Relaxed point defects in Dy5Pd2Cd (I4/mcm)

Each is one defect in a periodic cell, named by the atoms that it adds and removes. Nearby atoms may have rearranged, and its site needn't be the most stable one. Unless it was free, the lattice is the bulk crystal's, which may come from another functional.

One interstitial H atom (Cd2Dy10HPd4), relaxed in r2SCAN with the lattice free:
17
Lattice="-7.8788 0 0 0 -7.8788 0 3.9394 3.9394 6.5748" pbc="T T T"
Dy -1.23 -5.17 1.739
Dy -6.657 -2.719 1.739
Dy -5.198 -6.629 1.816
Dy -2.688 -1.26 1.816
Cd -3.943 -3.945 3.22
H -3.943 -0.005 3.22
Cd -0.004 -0.005 3.22
Dy 2.681 -1.26 4.624
Dy -2.688 1.25 4.624
Dy -1.23 -2.719 4.701
Dy 1.222 2.708 4.701
Dy -3.943 -3.944 6.507
Pd 1.058 -2.883 6.529
Pd -2.881 -1.067 6.486
Dy -0.004 -0.005 6.507
Pd 2.874 1.057 6.486
Pd -1.066 2.872 6.529
